Relaxed structures from a DFT study of Hf on Mo's site at the 1/2⟨111⟩ 71° mixed dislocation in Mo (Im-3m)

They can include metastable forms and reference structures, such as a clean host or a free molecule. Learned potentials proposed many of the starting structures, and made any amorphous part.

The defect in the dipole's cell (HfMo608), relaxed in PBEsol with the first 411 atoms held:
609
Lattice="37.2058 0 -0.4518 1.2365 31.0146 0.4354 0 0 8.1315" pbc="T T T"
Mo 25.064 1.937 -0.149
Mo 32.927 1.933 -0.083
Mo 28.993 4.07 -0.117
Mo 36.82 4.25 -0.085
Mo 21.181 4.267 -0.144
Mo 25.13 6.333 -0.12
Mo 32.86 6.316 -0.112
Mo 17.371 6.608 -0.111
Mo 28.992 8.49 -0.117
Mo 36.648 8.634 -0.127
Mo 21.357 8.67 -0.1
Mo 13.905 9.036 0.001
Mo 17.725 11.089 -0.047
Mo 14.124 13.567 0.037
Mo 17.855 15.637 0.018
Mo 10.41 11.468 0.111
Mo 10.399 15.875 0.106
Mo 6.924 9.01 0.228
Mo 6.688 13.537 0.182
Mo 22.271 30.952 0.219
Mo 3.434 6.584 0.337
Mo 3.089 11.046 0.273
Mo 30.23 30.675 0.32
Mo 3.693 2.279 0.429
Mo 7.634 4.643 0.438
Mo 38.205 30.953 0.424
Mo 7.77 0.3 0.521
Mo 15.705 0.194 0.643
Mo 11.747 2.535 0.604
Mo 19.779 2.158 0.719
Mo 15.888 4.507 0.737
Mo 11.963 6.821 0.708
Mo 27.685 1.873 0.775
Mo 35.569 2.031 0.842
Mo 31.592 4.093 0.797
Mo 23.794 4.17 0.767
Mo 27.705 6.286 0.785
Mo 35.445 6.386 0.794
Mo 19.969 6.503 0.786
Mo 31.546 8.502 0.784
Mo 23.896 8.584 0.795
Mo 16.336 8.886 0.841
Mo 20.198 10.967 0.831
Mo 16.582 13.432 0.902
Mo 5.072 28.987 0.946
Mo 9.275 9.206 1.041
Mo 12.848 11.391 0.952
Mo 9.16 13.642 1.036
Mo 12.898 15.846 0.98
Mo 16.654 17.957 0.961
Mo 9.136 18.08 1.014
Mo 5.331 20.204 1.024
Mo 12.914 20.298 0.997
Mo 16.745 22.435 0.993
Mo 9.094 22.517 1.004
Mo 5.196 24.632 0.994
Mo 12.935 24.733 1.003
Mo 16.847 26.849 1.021
Mo 9.049 26.926 0.991
Mo 12.955 29.146 1.013
Mo 5.542 11.198 1.137
Mo 5.418 15.718 1.07
Mo 20.862 28.861 1.069
Mo 24.936 30.825 1.146
Mo 6.079 6.699 1.244
Mo 1.978 8.735 1.219
Mo 2.253 4.361 1.279
Mo 32.871 30.719 1.268
Mo 2.436 0.066 1.365
Mo 6.379 2.417 1.367
Mo 36.948 28.74 1.36
Mo 10.411 0.344 1.469
Mo 10.405 4.759 1.465
Mo 18.37 0.067 1.57
Mo 22.428 2.039 1.639
Mo 14.434 2.425 1.569
Mo 30.302 1.872 1.702
Mo 26.396 4.1 1.68
Mo 34.199 4.157 1.712
Mo 18.549 4.379 1.656
Mo 30.28 6.28 1.691
Mo 22.553 6.41 1.687
Mo 14.726 6.717 1.691
Mo 26.442 8.519 1.693
Mo 34.1 8.553 1.686
Mo 18.83 8.77 1.719
Mo 22.694 10.862 1.719
Mo 15.277 11.234 1.798
Mo 19.039 13.299 1.776
Mo 19.135 17.845 1.843
Mo 11.562 9.219 1.891
Mo 11.65 13.653 1.893
Mo 7.902 15.827 1.942
Mo 15.384 15.757 1.855
Mo 11.649 18.09 1.903
Mo 15.437 20.244 1.889
Mo 7.852 20.278 1.916
Mo 19.283 22.349 1.888
Mo 3.993 22.384 1.915
Mo 11.648 22.529 1.905
Mo 7.78 24.703 1.9
Mo 15.511 24.686 1.909
Mo 3.821 26.769 1.873
Mo 19.46 26.752 1.932
Mo 11.648 26.949 1.905
Mo 7.714 29.086 1.871
Mo 15.577 29.082 1.937
Mo 7.973 11.368 1.982
Mo 4.231 13.387 2.03
Mo 4.138 17.908 1.959
Mo 23.527 28.731 1.992
Mo 0.83 6.478 2.149
Mo 4.482 8.855 2.097
Mo 0.609 10.919 2.105
Mo 27.591 30.718 2.084
Mo 1.02 2.149 2.216
Mo 4.919 4.491 2.198
Mo 8.834 6.815 2.218
Mo 35.532 30.827 2.206
Mo 5.109 0.192 2.293
Mo 9.07 2.532 2.331
Mo 13.05 0.301 2.416
Mo 17.114 2.289 2.507
Mo 13.177 4.653 2.495
Mo 25.064 1.937 2.562
Mo 32.927 1.933 2.628
Mo 28.993 4.07 2.593
Mo 36.82 4.25 2.625
Mo 21.181 4.267 2.567
Mo 25.13 6.333 2.59
Mo 32.86 6.316 2.599
Mo 17.371 6.608 2.6
Mo 28.992 8.49 2.594
Mo 36.648 8.634 2.584
Mo 21.357 8.67 2.61
Mo 13.905 9.036 2.712
Mo 17.725 11.089 2.663
Mo 14.124 13.567 2.748
Mo 17.855 15.637 2.729
Mo 2.414 28.87 2.735
Mo 10.41 11.467 2.822
Mo 10.399 15.875 2.816
Mo 6.629 18.014 2.839
Mo 14.158 18.044 2.789
Mo 17.947 20.157 2.78
Mo 10.383 20.311 2.812
Mo 6.541 22.465 2.813
Mo 14.199 22.5 2.805
Mo 18.088 24.609 2.811
Mo 10.36 24.739 2.807
Mo 6.441 26.862 2.786
Mo 14.244 26.919 2.819
Mo 10.339 29.147 2.796
Mo 6.924 9.01 2.939
Mo 6.688 13.537 2.893
Mo 18.212 28.98 2.86
Mo 22.271 30.952 2.93
Mo 3.434 6.584 3.047
Mo 3.089 11.046 2.983
Mo 30.23 30.675 3.031
Mo 3.693 2.279 3.139
Mo 7.634 4.643 3.148
Mo 38.205 30.953 3.135
Mo 7.77 0.3 3.232
Mo 11.747 2.535 3.315
Mo 15.705 0.194 3.353
Mo 19.779 2.158 3.43
Mo 15.888 4.507 3.448
Mo 11.963 6.821 3.419
Mo 27.685 1.873 3.485
Mo 31.592 4.093 3.508
Mo 23.794 4.17 3.477
Mo 27.705 6.286 3.495
Mo 35.445 6.386 3.505
Mo 19.969 6.503 3.497
Mo 31.546 8.502 3.495
Mo 23.896 8.584 3.505
Mo 20.198 10.967 3.542
Mo 35.569 2.031 3.553
Mo 16.336 8.886 3.552
Mo 16.582 13.432 3.612
Mo 12.848 11.391 3.662
Mo 9.16 13.642 3.746
Mo 12.898 15.846 3.691
Mo 16.654 17.957 3.672
Mo 9.136 18.08 3.725
Mo 5.331 20.204 3.735
Mo 12.914 20.298 3.707
Mo 16.745 22.435 3.704
Mo 9.094 22.517 3.714
Mo 5.196 24.632 3.704
Mo 12.935 24.733 3.714
Mo 16.847 26.849 3.732
Mo 9.049 26.926 3.701
Mo 5.072 28.987 3.657
Mo 12.955 29.146 3.724
Mo 9.274 9.205 3.752
Mo 5.542 11.198 3.848
Mo 5.418 15.718 3.78
Mo 20.862 28.861 3.78
Mo 1.978 8.735 3.929
Mo 24.936 30.825 3.857
Mo 2.253 4.361 3.99
Mo 6.079 6.699 3.954
Mo 32.871 30.719 3.978
Mo 2.436 0.066 4.075
Mo 6.379 2.417 4.078
Mo 36.948 28.74 4.071
Mo 10.411 0.344 4.179
Mo 10.405 4.759 4.176
Mo 18.37 0.067 4.28
Mo 22.428 2.039 4.349
Mo 14.434 2.425 4.279
Mo 30.302 1.872 4.413
Mo 26.396 4.1 4.39
Mo 34.199 4.157 4.423
Mo 18.549 4.379 4.367
Mo 30.28 6.28 4.402
Mo 22.553 6.41 4.398
Mo 14.726 6.717 4.402
Mo 26.442 8.519 4.404
Mo 34.1 8.553 4.396
Mo 18.83 8.77 4.429
Mo 22.694 10.862 4.429
Mo 15.277 11.234 4.509
Mo 19.039 13.299 4.487
Mo 11.562 9.219 4.602
Mo 11.65 13.653 4.603
Mo 15.384 15.757 4.565
Mo 19.135 17.845 4.553
Mo 11.649 18.09 4.613
Mo 15.437 20.244 4.6
Mo 7.852 20.278 4.627
Mo 19.283 22.349 4.599
Mo 3.993 22.384 4.626
Mo 11.648 22.529 4.616
Mo 7.78 24.703 4.61
Mo 15.511 24.686 4.619
Mo 3.821 26.769 4.584
Mo 19.46 26.752 4.642
Mo 11.648 26.949 4.616
Mo 7.714 29.086 4.581
Mo 15.577 29.082 4.647
Mo 7.973 11.368 4.693
Mo 4.231 13.387 4.741
Mo 7.902 15.827 4.653
Mo 4.138 17.908 4.669
Mo 23.527 28.731 4.703
Mo 4.482 8.855 4.808
Mo 0.609 10.919 4.816
Mo 27.591 30.718 4.794
Mo 1.02 2.149 4.926
Mo 4.919 4.491 4.909
Mo 0.83 6.478 4.86
Mo 8.834 6.815 4.928
Mo 35.532 30.827 4.917
Mo 5.109 0.192 5.004
Mo 9.07 2.532 5.041
Mo 13.05 0.301 5.126
Mo 17.114 2.289 5.218
Mo 13.177 4.653 5.205
Mo 25.064 1.937 5.272
Mo 32.927 1.933 5.338
Mo 28.993 4.07 5.304
Mo 36.82 4.25 5.336
Mo 21.181 4.267 5.277
Mo 25.13 6.333 5.301
Mo 32.86 6.316 5.309
Mo 17.371 6.608 5.31
Mo 28.992 8.49 5.304
Mo 36.648 8.634 5.294
Mo 21.357 8.67 5.321
Mo 13.905 9.036 5.422
Mo 17.725 11.089 5.374
Mo 17.855 15.637 5.439
Mo 2.414 28.87 5.445
Mo 10.41 11.467 5.532
Mo 14.124 13.567 5.459
Mo 10.399 15.875 5.527
Mo 14.158 18.044 5.5
Mo 17.947 20.157 5.49
Mo 10.383 20.311 5.522
Mo 6.541 22.465 5.524
Mo 14.199 22.5 5.516
Mo 18.088 24.609 5.522
Mo 10.36 24.739 5.518
Mo 6.441 26.862 5.497
Mo 14.244 26.919 5.529
Mo 10.339 29.147 5.507
Mo 6.924 9.01 5.649
Mo 6.688 13.537 5.603
Mo 6.629 18.014 5.55
Mo 18.212 28.98 5.57
Mo 22.271 30.952 5.64
Mo 3.089 11.046 5.694
Mo 30.23 30.675 5.741
Mo 3.693 2.279 5.85
Mo 3.434 6.584 5.758
Mo 38.205 30.953 5.845
Mo 7.77 0.3 5.942
Mo 7.634 4.642 5.859
Mo 11.747 2.535 6.025
Mo 15.705 0.194 6.064
Mo 19.779 2.158 6.14
Mo 11.963 6.821 6.129
Mo 27.685 1.873 6.196
Mo 31.592 4.093 6.218
Mo 23.794 4.17 6.188
Mo 15.888 4.507 6.158
Mo 27.705 6.286 6.206
Mo 35.445 6.386 6.215
Mo 19.969 6.503 6.207
Mo 31.546 8.502 6.205
Mo 23.896 8.584 6.216
Mo 35.569 2.031 6.263
Mo 16.336 8.886 6.262
Mo 20.198 10.967 6.252
Mo 16.582 13.432 6.323
Mo 12.848 11.39 6.373
Mo 12.898 15.846 6.401
Mo 16.654 17.957 6.382
Mo 9.136 18.08 6.435
Mo 5.331 20.204 6.445
Mo 12.914 20.298 6.418
Mo 16.745 22.435 6.415
Mo 9.094 22.517 6.425
Mo 5.196 24.632 6.415
Mo 12.935 24.733 6.424
Mo 16.847 26.849 6.442
Mo 9.049 26.926 6.412
Mo 5.072 28.987 6.367
Mo 12.955 29.146 6.434
Mo 9.274 9.206 6.463
Mo 9.16 13.642 6.457
Mo 5.418 15.718 6.491
Mo 20.862 28.861 6.49
Mo 1.978 8.735 6.64
Mo 5.542 11.198 6.558
Mo 24.936 30.826 6.567
Mo 2.253 4.361 6.7
Mo 6.079 6.699 6.665
Mo 32.871 30.719 6.689
Mo 2.436 0.066 6.786
Mo 6.379 2.417 6.789
Mo 36.948 28.74 6.781
Mo 10.411 0.344 6.89
Mo 10.405 4.758 6.887
Mo 18.37 0.067 6.991
Mo 14.434 2.425 6.99
Mo 30.302 1.872 7.124
Mo 22.428 2.039 7.06
Mo 26.396 4.1 7.101
Mo 34.199 4.157 7.134
Mo 18.549 4.379 7.078
Mo 30.28 6.28 7.113
Mo 22.553 6.41 7.109
Mo 14.726 6.717 7.113
Mo 26.442 8.519 7.115
Mo 34.1 8.553 7.107
Mo 18.83 8.77 7.14
Mo 22.694 10.862 7.14
Mo 15.277 11.234 7.22
Mo 19.039 13.299 7.198
Mo 11.562 9.219 7.313
Mo 11.65 13.653 7.314
Mo 15.384 15.757 7.276
Mo 19.135 17.845 7.264
Mo 11.649 18.09 7.324
Mo 15.437 20.244 7.311
Mo 7.852 20.278 7.338
Mo 19.283 22.349 7.31
Mo 3.993 22.384 7.337
Mo 11.648 22.529 7.327
Mo 7.78 24.703 7.321
Mo 15.511 24.686 7.33
Mo 3.821 26.769 7.295
Mo 11.648 26.949 7.327
Mo 7.714 29.086 7.292
Mo 7.973 11.368 7.404
Mo 7.902 15.827 7.364
Mo 4.138 17.908 7.38
Mo 19.46 26.752 7.353
Mo 23.527 28.731 7.413
Mo 15.577 29.082 7.358
Mo 4.482 8.855 7.519
Mo 0.609 10.919 7.527
Mo 4.231 13.387 7.452
Mo 27.591 30.718 7.504
Mo 1.02 2.149 7.637
Mo 4.919 4.491 7.62
Mo 0.83 6.478 7.571
Mo 8.834 6.815 7.639
Mo 35.532 30.827 7.627
Mo 5.109 0.192 7.715
Mo 13.05 0.301 7.837
Mo 9.07 2.532 7.752
Mo 17.114 2.289 7.929
Mo 13.177 4.653 7.916
Mo 14.158 18.044 8.211
Mo 17.947 20.157 8.201
Mo 10.383 20.311 8.233
Mo 6.541 22.465 8.235
Mo 14.199 22.5 8.227
Mo 18.088 24.609 8.233
Mo 10.36 24.739 8.229
Mo 6.441 26.862 8.208
Mo 14.244 26.919 8.24
Mo 2.414 28.87 8.156
Mo 10.339 29.147 8.218
Mo 6.629 18.014 8.261
Mo 18.212 28.98 8.281
Mo 36.504 13.109 -0.171
Mo 32.789 10.739 -0.128
Mo 25.203 10.773 -0.101
Mo 28.991 12.925 -0.114
Mo 21.505 13.173 -0.054
Mo 32.742 15.184 -0.149
Mo 25.256 15.261 -0.066
Mo 28.974 17.327 -0.088
Mo 21.601 17.72 0.012
Mo 25.357 19.786 -0.002
Mo 21.808 22.249 0.071
Mo 25.914 24.302 0.097
Mo 22.091 26.64 0.132
Mo 2.951 15.58 0.2
Mo 26.205 28.596 0.219
Mo 30.236 26.269 0.324
Mo 34.263 28.603 0.422
Mo 34.565 24.323 0.544
Mo 35.105 19.82 0.65
Mo 35.224 15.297 0.719
Mo 31.369 21.821 0.748
Mo 27.727 10.718 0.791
Mo 35.31 10.814 0.765
Mo 31.506 12.933 0.774
Mo 23.985 13.061 0.827
Mo 27.744 15.173 0.806
Mo 31.483 17.367 0.76
Mo 27.787 19.632 0.848
Mo 20.32 15.509 0.894
Mo 24.056 17.585 0.888
Mo 24.3 22.134 0.949
Mo 20.442 20.052 0.958
Mo 1.46 22.284 1.021
Mo 20.671 24.516 1.002
Mo 1.184 26.657 0.961
Mo 1.667 17.774 1.081
Mo 28.672 24.212 1.083
Mo 24.75 26.513 1.051
Mo 1.772 13.242 1.158
Mo 28.892 28.487 1.184
Mo 33.011 26.381 1.353
Mo 37.56 19.973 1.516
Mo 37.209 24.435 1.452
Mo 37.692 15.436 1.589
Mo 33.958 17.474 1.61
Mo 33.723 22.016 1.561
Mo 30.257 10.705 1.687
Mo 26.479 12.968 1.711
Mo 34.014 13.001 1.66
Mo 30.245 15.132 1.688
Mo 30.229 19.55 1.718
Mo 22.784 15.38 1.771
Mo 26.509 17.45 1.756
Mo 22.912 19.93 1.836
Mo 26.726 21.985 1.795
Mo 23.268 24.412 1.9
Mo 27.458 26.374 2.005
Mo 31.572 28.49 2.168
Mo 31.812 24.211 2.284
Mo 35.726 26.529 2.301
Mo 36.163 22.164 2.399
Mo 36.506 13.108 2.539
Mo 36.414 17.631 2.467
Mo 32.682 19.652 2.515
Mo 32.789 10.737 2.582
Mo 25.204 10.774 2.609
Mo 28.99 12.925 2.594
Mo 32.741 15.186 2.559
Mo 25.256 15.259 2.642
Mo 28.986 17.353 2.61
Mo 29.077 21.813 2.61
Mo 21.505 13.174 2.656
Mo 21.6 17.718 2.722
Mo 25.358 19.785 2.705
Mo 2.827 20.099 2.845
Mo 21.807 22.25 2.781
Mo 25.913 24.305 2.807
Mo 2.606 24.541 2.802
Mo 22.091 26.64 2.843
Mo 2.951 15.58 2.911
Mo 26.205 28.595 2.93
Mo 30.236 26.266 3.033
Mo 34.264 28.603 3.133
Mo 34.564 24.324 3.257
Mo 35.223 15.297 3.431
Mo 35.104 19.82 3.358
Mo 27.726 10.716 3.503
Mo 35.31 10.814 3.476
Mo 31.507 12.935 3.487
Mo 23.984 13.06 3.539
Mo 27.739 15.166 3.516
Mo 31.487 17.364 3.461
Mo 31.368 21.827 3.457
Mo 20.32 15.509 3.605
Mo 24.056 17.586 3.6
Mo 27.78 19.63 3.55
Mo 20.442 20.051 3.669
Mo 24.3 22.133 3.661
Mo 1.46 22.285 3.733
Mo 20.671 24.516 3.713
Mo 1.184 26.657 3.672
Mo 1.667 17.774 3.793
Mo 28.675 24.205 3.789
Mo 24.75 26.513 3.762
Mo 1.772 13.242 3.869
Mo 28.893 28.486 3.895
Mo 33.014 26.385 4.061
Mo 37.555 19.973 4.226
Mo 37.209 24.435 4.162
Mo 37.692 15.436 4.299
Mo 33.961 17.48 4.313
Mo 30.233 19.549 4.348
Mo 33.727 22.011 4.264
Mo 30.257 10.705 4.397
Mo 26.481 12.971 4.42
Mo 34.015 12.998 4.369
Mo 30.238 15.132 4.389
Mo 22.784 15.381 4.481
Mo 26.512 17.444 4.459
Mo 22.907 19.929 4.546
Mo 26.73 21.989 4.498
Mo 23.268 24.411 4.61
Mo 27.461 26.37 4.714
Mo 31.573 28.49 4.879
Mo 31.814 24.217 4.99
Mo 35.725 26.529 5.012
Mo 36.163 22.165 5.111
Mo 36.414 17.63 5.179
Mo 32.674 19.654 5.217
Mo 32.789 10.738 5.294
Mo 25.203 10.774 5.32
Mo 28.99 12.924 5.307
Mo 36.504 13.109 5.251
Mo 32.737 15.193 5.269
Mo 28.989 17.356 5.311
Mo 29.076 21.807 5.318
Mo 21.505 13.174 5.367
Mo 25.254 15.259 5.355
Mo 21.6 17.718 5.434
Mo 25.357 19.784 5.414
Mo 21.808 22.249 5.492
Mo 25.913 24.305 5.52
Mo 2.606 24.541 5.513
Mo 2.951 15.58 5.621
Mo 2.827 20.1 5.556
Mo 22.091 26.64 5.554
Mo 26.206 28.595 5.641
Mo 30.237 26.269 5.743
Mo 34.264 28.604 5.843
Mo 34.563 24.321 5.967
Mo 35.223 15.299 6.14
Mo 35.106 19.821 6.065
Mo 31.372 21.864 6.147
Mo 27.726 10.718 6.213
Mo 35.311 10.812 6.186
Mo 31.505 12.935 6.195
Mo 23.986 13.061 6.249
Mo 27.739 15.164 6.225
Mo 31.498 17.338 6.158
Mo 27.747 19.63 6.245
Mo 20.32 15.509 6.316
Mo 24.057 17.585 6.309
Mo 20.439 20.052 6.379
Mo 24.302 22.132 6.371
Mo 1.459 22.283 6.443
Mo 20.671 24.515 6.424
Mo 1.183 26.657 6.382
Mo 1.666 17.776 6.503
Mo 28.682 24.214 6.489
Mo 24.751 26.513 6.473
Mo 1.771 13.242 6.579
Mo 28.893 28.486 6.605
Mo 33.009 26.381 6.773
Mo 37.554 19.972 6.937
Mo 37.21 24.435 6.873
Mo 37.693 15.436 7.009
Mo 33.959 17.478 7.027
Mo 33.721 22.011 6.979
Mo 30.257 10.704 7.108
Mo 26.482 12.974 7.132
Mo 34.012 13.003 7.079
Mo 30.241 15.133 7.104
Hf 30.231 19.56 7.099
Mo 22.784 15.38 7.192
Mo 26.511 17.447 7.174
Mo 26.731 21.985 7.211
Mo 22.913 19.929 7.257
Mo 23.267 24.412 7.321
Mo 27.462 26.37 7.425
Mo 31.573 28.49 7.59
Mo 31.805 24.219 7.715
Mo 35.724 26.529 7.722
Mo 36.161 22.163 7.821
Mo 36.412 17.631 7.889
Mo 32.714 19.653 7.952
Mo 29.073 21.851 8.051
Mo 2.606 24.541 8.223
Mo 2.83 20.099 8.266
